Relaxed point defects in ErVO4 (I41/a)

Each is one defect in a periodic cell, named by the atoms that it adds and removes. Nearby atoms may have rearranged, and its site needn't be the most stable one. Unless it was free, the lattice is the bulk crystal's, which may come from another functional.

One V vacancy (Er16O64V15, net moment 1 μB), relaxed in r2SCAN:
95
Lattice="-9.9787 0 0 0 -9.9787 0 14.968 14.968 11.0588" pbc="T T T"
O -1.227 -1.972 0.448
O -6.193 -6.922 0.489
O -1.221 -6.922 0.461
O -8.749 -5.47 0.499
O -3.742 -5.444 0.464
O -6.225 -1.946 0.49
O -8.776 -0.481 0.499
O -3.779 -0.462 0.502
V -7.477 -6.212 1.394
V -2.477 -6.185 1.379
Er -4.989 -3.698 1.368
Er 0.012 -3.738 1.406
V -7.502 -1.216 1.395
V -2.477 -1.203 1.363
Er -4.985 1.294 1.414
Er 0.002 1.299 1.377
O -1.766 -4.883 2.239
O -3.23 -2.469 2.245
O -6.748 -4.92 2.275
O 1.744 -2.501 2.279
O -6.766 0.052 2.285
O -1.745 0.064 2.258
O -3.244 2.536 2.279
O 1.781 2.464 2.255
O -4.242 -4.896 3.222
O -0.723 -2.474 3.247
O 4.241 -2.472 3.248
O 4.219 2.508 3.224
O -0.727 2.568 3.155
O -4.289 0.066 3.27
O 0.735 0.084 3.305
O 0.714 -5.047 3.361
Er -2.499 -3.66 4.134
Er 2.452 -3.727 4.132
V 4.983 3.798 4.09
V -0.006 -1.206 4.176
V 4.951 -1.195 4.159
Er -2.427 1.345 4.171
Er 2.496 1.314 4.151
V -0.081 3.664 4.31
O -1.312 -0.475 5.016
O 6.186 3.068 5.026
O 3.719 4.534 5.012
O -1.306 4.694 5.03
O 1.276 -1.958 5.059
O 6.235 -1.929 5.052
O 3.656 -0.469 5.064
O 1.307 2.969 5.138
O -1.269 2.339 5.681
O 6.276 0.58 6.015
O 3.715 2.008 6.009
O 1.305 5.527 6.018
O 6.275 5.554 6.013
O 3.737 6.98 6.018
O -1.248 7.057 6.048
O 1.114 0.377 6.239
Er 7.564 3.718 6.829
Er 2.609 3.836 6.825
V 4.993 1.277 6.912
V 0.01 6.247 6.901
V 5.028 6.274 6.918
Er 7.486 8.788 6.863
O 0.149 0.905 7.024
Er 2.533 8.676 6.956
O 9.392 9.902 7.649
O 5.726 2.537 7.829
O 9.302 4.936 7.797
O 4.296 4.977 7.812
O 5.761 7.551 7.813
O 4.281 9.959 7.8
O 0.785 7.449 7.853
O 3.081 2.502 8.663
O 8.369 2.532 8.727
O 6.83 9.991 8.749
O 11.755 4.907 8.782
O 6.785 4.996 8.813
O 3.277 7.494 8.784
O 8.248 7.56 8.772
O 11.775 9.921 8.83
V 7.555 11.28 9.633
Er 5.003 3.753 9.671
V 12.477 6.223 9.656
V 7.483 6.298 9.672
Er 10.018 8.734 9.693
Er 5.019 8.788 9.672
V 12.458 11.234 9.682
Er 9.918 3.871 9.767
O 8.793 10.512 10.542
O 13.801 10.565 10.544
O 6.277 12.004 10.539
O 11.138 12.019 10.484
O 13.741 5.511 10.572
O 8.751 5.57 10.606
O 6.205 7.022 10.564
O 11.219 6.977 10.563
